Relaxed surfaces of BaOs2As2 (I4/mmm)

Miller indices refer to the conventional cell with roughly a = 4.2 Å, c = 12.4 Å. A slab's termination, or an adsorbate's site, needn't be the most stable one. Unless it was free, the lattice is the bulk crystal's, which may come from another functional.

A (112) slab (12 As, 6 Ba and 12 Os atoms), relaxed in r2SCAN:
30
Lattice="5.8658 0 0 0 6.951 0 0 0 30.6744" pbc="T T F"
As 0 3.69 7.849
Ba 2.933 5.735 8.399
Os 1.679 2.286 8.855
Os 4.186 2.286 8.855
As 0 0.436 9.357
As 2.933 2.788 10.864
Os 1.437 0.925 11.278
Os 4.429 0.925 11.278
Ba 0 4.481 11.327
As 2.933 6.145 12.122
As 0 1.531 13.162
Os 1.471 6.728 13.997
Os 4.395 6.728 13.997
Ba 2.933 3.255 14.087
As 0 4.955 14.795
As 2.933 0.285 15.879
Ba 0 1.984 16.587
Os 1.462 5.462 16.677
Os 4.404 5.462 16.677
As 2.933 3.709 17.513
As 0 6.046 18.552
Ba 2.933 0.758 19.347
Os 1.496 4.315 19.396
Os 4.37 4.315 19.396
As 0 2.451 19.81
As 2.933 4.804 21.317
Os 1.253 2.954 21.819
Os 4.612 2.954 21.819
Ba 0 6.456 22.275
As 2.933 1.549 22.825

A (101) slab (8 As, 4 Ba and 8 Os atoms), relaxed in r2SCAN:
20
Lattice="4.1478 0 0 -2.0739 6.6344 0 0 0 30.3898" pbc="T T F"
As 2.074 1.127 7.787
Os 0 2.152 8.582
Ba 2.074 5.349 9.05
Os 2.074 1.684 10.184
As 0 2.964 10.822
As 0 6.465 11.804
Os 0 1.036 12.262
Ba 2.074 4.064 13.251
Os 2.074 0.404 14.191
As 0 1.606 14.628
As 0 5.18 15.762
Os 2.074 6.382 16.199
Ba 2.074 2.723 17.139
Os 0 5.75 18.127
As 0 0.321 18.586
As 0 3.822 19.568
Os 2.074 5.102 20.206
Ba 2.074 1.437 21.34
Os 0 4.634 21.808
As 2.074 5.659 22.603

A (105) slab (24 As, 12 Ba and 24 Os atoms), relaxed in r2SCAN:
60
Lattice="8.2955 0 0 -2.0739 12.1342 0 0 0 28.725" pbc="T T F"
Ba 0.006 0.507 8.104
As 2.207 2.678 8.361
As 6.09 2.674 8.36
As -0.002 6.451 8.736
Os 1.918 5.006 9.137
Os 6.379 5.001 9.141
Os 4.149 3.468 9.604
As 4.147 5.908 9.637
Os 0.002 3.751 9.661
Ba 2.049 8.642 10.145
Ba 6.244 8.59 10.208
As 0.017 11.308 10.4
As 4.133 11.303 10.399
Os 2.104 1.629 10.56
Os 6.192 1.626 10.557
Os 6.223 11.958 11.52
Os 2.074 11.986 11.557
As 0 2.25 11.662
As 4.149 2.28 11.723
Ba 2.065 5.022 12.358
Ba 6.231 5.011 12.367
Os -0.006 10.21 12.614
Os 4.154 10.208 12.615
As -0.007 7.75 12.705
As 4.156 7.761 12.741
As 2.074 10.869 13.702
As 6.222 10.884 13.698
Os 2.071 8.425 13.771
Os 6.226 8.448 13.8
Ba 2.057 1.51 14.367
Ba 6.238 1.492 14.358
Os -0.004 6.688 14.925
As 0 4.251 15.027
As 4.148 4.267 15.023
Os 4.151 6.711 14.954
As 2.066 7.375 15.984
As 6.229 7.385 16.02
Os 2.067 4.928 16.11
Os 6.228 4.925 16.111
Ba -0.01 10.125 16.358
Ba 4.156 10.113 16.367
As 4.146 0.722 17.002
As 0 0.751 17.063
Os -0.001 3.178 17.205
Os 4.147 3.15 17.168
Os 2.103 1.375 18.168
Os 6.191 1.373 18.165
As 2.089 3.832 18.326
As 6.205 3.827 18.325
Ba -0.022 6.545 18.517
Ba 4.172 6.494 18.58
As 2.074 9.228 19.088
Os 6.22 11.385 19.064
Os 2.073 11.667 19.121
Os -0.157 10.135 19.584
Os 4.304 10.129 19.588
As 6.223 8.684 19.989
As 2.205 0.327 20.365
As 6.088 0.323 20.364
Ba -0.006 2.495 20.621

A (215) slab (14 As, 7 Ba and 14 Os atoms), relaxed in r2SCAN:
35
Lattice="9.0953 0 0 -4.3665 7.9786 0 0 0 25.5112" pbc="T T F"
As 5.934 1.187 7.877
Ba 2.294 5.564 8.167
Os 3.821 0.25 8.328
As 2.273 2.101 8.59
As -1.645 6.219 8.766
Os 4.638 2.957 8.877
Os 5.467 5.187 9.552
Ba -0.858 2.67 9.671
Os 1.7 0.093 10.099
As 4.133 7.279 10.147
Os 2.614 2.761 10.885
Ba 5.301 0.125 11.148
As 4.907 3.469 11.223
As 1.256 4.664 11.572
Os 3.596 5.444 11.655
Os 8.923 0.091 12.406
As 2.118 0.894 12.372
Ba -1.892 5.434 12.756
As 7.561 1.994 13.139
Os 0.755 2.798 13.106
Os 1.717 5.423 13.856
As 4.056 6.204 13.939
As 0.405 7.398 14.288
Ba 4.378 2.764 14.363
Os 7.065 0.127 14.627
Os -1.117 2.796 15.412
As 1.179 3.588 15.364
Ba 1.441 0.219 15.84
Os -0.155 5.681 15.959
Os 0.674 7.911 16.634
As -2.138 4.648 16.745
As 7.406 0.788 16.922
Os 5.857 2.639 17.183
Ba 3.019 5.304 17.345
As 3.745 1.701 17.634

A (213) slab (14 As, 7 Ba and 14 Os atoms), relaxed in r2SCAN:
35
Lattice="6.951 0 0 1.2375 9.1918 0 0 0 26.8299" pbc="T T F"
Os 2.138 0.975 8.248
Ba 5.804 2.189 8.203
As 1.65 8.338 8.158
As 3.723 5.027 8.27
Os 2.239 3.316 8.874
Os 2.158 6.326 9.51
Ba 5.665 7.598 9.719
As 7.345 4.64 9.904
As 2.788 1.484 10.447
Os 2.166 9.057 10.396
Os 0.906 2.702 11.339
As 6.105 1.034 11.639
Ba 4.459 4.134 11.735
As 2.76 7.11 11.761
Os 0.983 5.471 12.126
Os 7.956 8.287 12.98
As 6.17 6.65 13.297
Ba 3.238 0.5 13.415
As 1.545 3.542 13.533
Os 6.71 1.905 13.85
Os 6.731 4.721 14.704
As 4.954 3.081 15.069
Ba 3.256 6.057 15.095
As 1.61 9.157 15.191
Os 6.808 7.489 15.491
Os 5.548 1.134 16.433
As 4.926 8.707 16.383
As 7.32 5.551 16.926
Ba 2.049 2.593 17.111
Os 5.556 3.865 17.32
Os 5.476 6.876 17.956
Os 4.339 0.025 18.582
As 3.992 5.165 18.56
Ba 1.911 8.002 18.627
As 6.064 1.854 18.672

A (316) slab (20 As, 10 Ba and 20 Os atoms), relaxed in r2SCAN:
50
Lattice="9.0953 0 0 -1.5292 10.7142 0 0 0 26.0561" pbc="T T F"
As 4.172 6.947 7.825
Ba 4.127 10.365 8.025
As 5.007 3.112 8.119
Os 2.896 2.189 8.515
Os 6.436 7.79 8.473
As 1.753 0.154 8.573
As 1.357 3.989 8.94
Os 3.67 4.854 9.036
Ba 1.001 7.351 9.028
Os 7.349 9.858 9.335
Ba 7.311 4.475 10.108
As 7.529 1.116 10.201
Os 0.775 1.798 10.201
Os 4.462 7.317 10.2
As 6.755 7.912 10.81
As 3.096 9.075 11.239
Os 1.733 4.398 11.305
Ba 4.367 1.821 11.38
As 4.044 5.23 11.423
Os 5.425 9.815 11.449
As 0.384 6.177 12.251
Ba 0.023 9.768 12.33
Os 2.681 6.976 12.438
Os 7.966 1.588 12.54
As 1.184 2.372 12.546
As 6.603 3.369 13.51
Os -0.179 4.153 13.517
Os 3.577 9.479 13.619
Ba 6.235 6.687 13.727
As 5.874 10.278 13.805
As 3.743 0.511 14.633
Os 0.833 6.64 14.607
Ba 3.421 3.92 14.676
Os 6.055 1.343 14.751
As 3.162 7.38 14.818
As -0.497 8.543 15.246
Ba 0.477 1.266 15.948
Os 7.012 3.943 15.855
As 0.258 4.625 15.855
Os 1.797 9.138 15.856
Os 8.005 6.597 16.721
Os 4.118 0.887 17.02
Ba 5.257 9.104 17.028
As 6.43 1.752 17.116
Os 4.891 3.552 17.542
As 6.034 5.587 17.483
Os -0.178 8.665 17.583
As 2.78 2.629 17.937
Ba 2.131 6.09 18.031
As 2.086 9.508 18.231

A (114) slab (24 As, 12 Ba and 24 Os atoms), relaxed in r2SCAN:
60
Lattice="9.0953 0 0 -3.783 11.105 0 0 0 28.681" pbc="T T F"
Ba 0.497 0.149 7.931
As 1.952 9.941 8.615
As 3.724 4.388 8.653
Os 2.739 2.239 9.145
As 0.338 3.266 9.054
As -1.46 8.743 9.072
Os 1.635 5.441 9.185
Os 0.896 7.842 9.193
Os -0.173 11 9.155
Ba 6.251 2.275 9.894
Ba 4.439 7.568 9.89
Os 0.707 1.829 11.02
Os -2.091 10.09 11.034
Os -0.215 4.552 11.059
Os -1.158 7.369 11.071
As 2.983 1.015 11.211
As 1.133 6.581 11.231
As 4.687 10.881 11.238
As 6.578 5.347 11.295
Ba 3.432 4.277 12.237
Ba 1.579 9.823 12.194
As 0.232 3.167 13.018
As -1.66 8.735 13.027
Os 7.966 1.154 13.208
Os 5.129 9.501 13.222
Os 7.038 3.958 13.264
Os 6.104 6.713 13.275
As 5.677 1.945 13.449
As 3.803 7.482 13.508
Ba 2.465 0.829 14.329
Ba 0.593 6.409 14.352
As 6.477 5.294 15.232
As 4.567 10.862 15.173
Os 6.05 0.526 15.406
Os 5.115 3.28 15.417
Os 4.188 6.084 15.473
Os 3.241 8.842 15.459
As 2.827 4.071 15.663
As 0.935 9.609 15.654
Ba -0.374 2.962 16.444
Ba -2.304 8.52 16.487
As 1.926 0.658 17.45
As 5.576 1.892 17.386
As 3.683 7.462 17.443
As 0.075 6.224 17.47
Os 3.273 2.687 17.622
Os 1.367 8.254 17.647
Os 0.433 10.974 17.61
Os 2.352 5.409 17.661
Ba 5.902 4.963 18.787
Ba 3.932 10.776 18.791
Os 1.424 1.797 19.497
Os 0.32 5 19.536
Os -0.551 7.343 19.526
Os -1.621 10.502 19.488
As 2.721 3.972 19.627
As 0.736 9.601 19.609
As -0.665 2.851 20.028
As -2.676 8.403 20.066
Ba 2.561 7.09 20.75

A (314) slab (18 As, 9 Ba and 18 Os atoms), relaxed in r2SCAN:
45
Lattice="6.951 0 0 2.475 12.8808 0 0 0 26.6983" pbc="T T F"
As 2.871 11.598 7.915
Os 2.089 0.525 8.305
Ba 5.817 1.726 8.449
As 3.761 4.506 8.88
As 1.619 7.719 9.141
Os 3.239 9.55 9.22
Os 2.248 2.753 9.265
Ba 6.962 10.681 9.462
Os 2.181 5.618 10.271
Os 3.391 12.069 10.255
As 7.356 3.921 10.461
As 2.818 0.756 10.555
Ba 5.633 6.877 10.59
Os 2.173 8.243 11.441
As 3.986 9.943 11.437
Os 0.956 1.828 11.643
As 6.11 0.179 11.666
Ba 4.469 3.229 12.231
As 2.764 6.157 12.596
Os 2.189 10.942 12.718
Os 1.006 4.475 12.759
As 7.358 9.241 12.773
Ba 5.714 12.258 13.349
As 1.594 2.395 13.925
Os 7.946 7.162 13.939
Os 6.763 0.694 13.98
As 6.188 5.479 14.102
Ba 4.483 8.407 14.467
As 2.842 11.457 15.032
Os 7.996 9.808 15.055
As 4.966 1.693 15.261
Os 6.779 3.393 15.258
Ba 3.319 4.76 16.108
As 6.134 10.88 16.144
As 1.596 7.715 16.238
Os 6.771 6.018 16.428
Os 8.036 12.448 16.443
Ba 1.99 0.956 17.237
Os 6.704 8.883 17.433
Os 5.713 2.087 17.478
As 7.333 3.917 17.557
As 5.191 7.13 17.818
Ba 3.135 9.911 18.249
Os 6.863 11.111 18.394
As 6.081 0.039 18.784

A (219) slab (20 As, 10 Ba and 20 Os atoms), relaxed in r2SCAN:
50
Lattice="9.2747 0 0 -2.7824 10.459 0 0 0 26.4179" pbc="T T F"
As 0.182 9.948 8.022
Ba 1.887 2.565 8.28
As 1.213 6.293 8.414
Os -0.671 7.725 8.512
As 6.301 7.876 8.812
Os 2.077 8.527 8.84
As 8.286 1.085 8.973
Os 4.422 9.24 9.27
Ba 7.521 4.402 9.385
Os -1.894 10.018 9.535
As 4.641 2.619 10.138
Os 3.716 0.325 10.155
Ba 3.709 5.895 10.539
Os 6.507 1.106 10.641
As 2.726 9.384 11.005
Os -0.015 1.843 11.118
As 0.952 4.085 11.335
Ba 0.021 7.427 11.604
As 1.816 0.321 11.66
Os 2.795 2.563 11.76
Os 5.551 3.314 12.313
As 6.476 5.574 12.476
Ba 5.664 8.867 12.492
As 7.432 1.839 12.757
Os -0.924 4.086 12.884
Os 1.852 4.7 13.534
As 2.77 6.948 13.661
As 3.726 3.212 13.942
Ba 1.756 10.378 13.926
Os 4.651 5.472 14.105
Os 7.407 6.223 14.658
Ba 0.907 1.359 14.814
As -0.889 8.466 14.758
As -0.025 4.701 15.083
Os 0.943 6.943 15.3
As 4.693 9.861 15.413
Os 3.695 7.68 15.776
Ba 6.493 2.891 15.879
As 5.561 6.168 16.28
Os 6.487 8.462 16.262
Os 0.039 9.227 16.883
Ba 2.681 4.385 17.033
Os 2.998 10.005 17.147
As 1.916 7.701 17.445
Os 8.125 0.26 17.578
As 3.901 0.911 17.606
Os 1.598 1.062 17.906
As -0.286 2.494 18.004
Ba -0.96 6.221 18.138
As -2.037 9.297 18.396

A (114) slab (12 As, 6 Ba and 12 Os atoms), relaxed in r2SCAN with the first 10 atoms held:
30
Lattice="5.8658 0 0 2.9329 8.6095 0 0 0 27.8091" pbc="T T F"
Ba 2.933 4.613 12.194
As 2.933 1.245 13.066
Os 4.399 7.919 13.267
Os 7.332 7.919 13.267
As 5.866 5.983 13.469
Ba 5.866 2.615 14.341
As 2.933 7.856 15.212
Os 4.399 5.92 15.414
Os 7.332 5.92 15.414
As 2.933 3.984 15.615
Ba 5.866 0.433 8.03
As 2.933 5.033 8.589
As 2.933 1.428 9.076
Os 1.239 3.359 9.103
Os 4.626 3.359 9.103
Ba 5.866 6.602 10.077
Os 1.506 1.271 11.061
Os 4.36 1.271 11.061
As 5.866 3.158 11.174
As 2.933 7.953 11.305
Ba 2.933 0.601 16.531
As 5.866 2.041 17.435
As 5.866 5.901 17.393
Os 1.486 3.966 17.583
Os 4.38 3.966 17.583
Ba 2.933 7.165 18.988
Os 1.274 1.931 19.469
Os 4.591 1.931 19.469
As 2.933 3.838 19.565
As 2.933 0.281 19.998
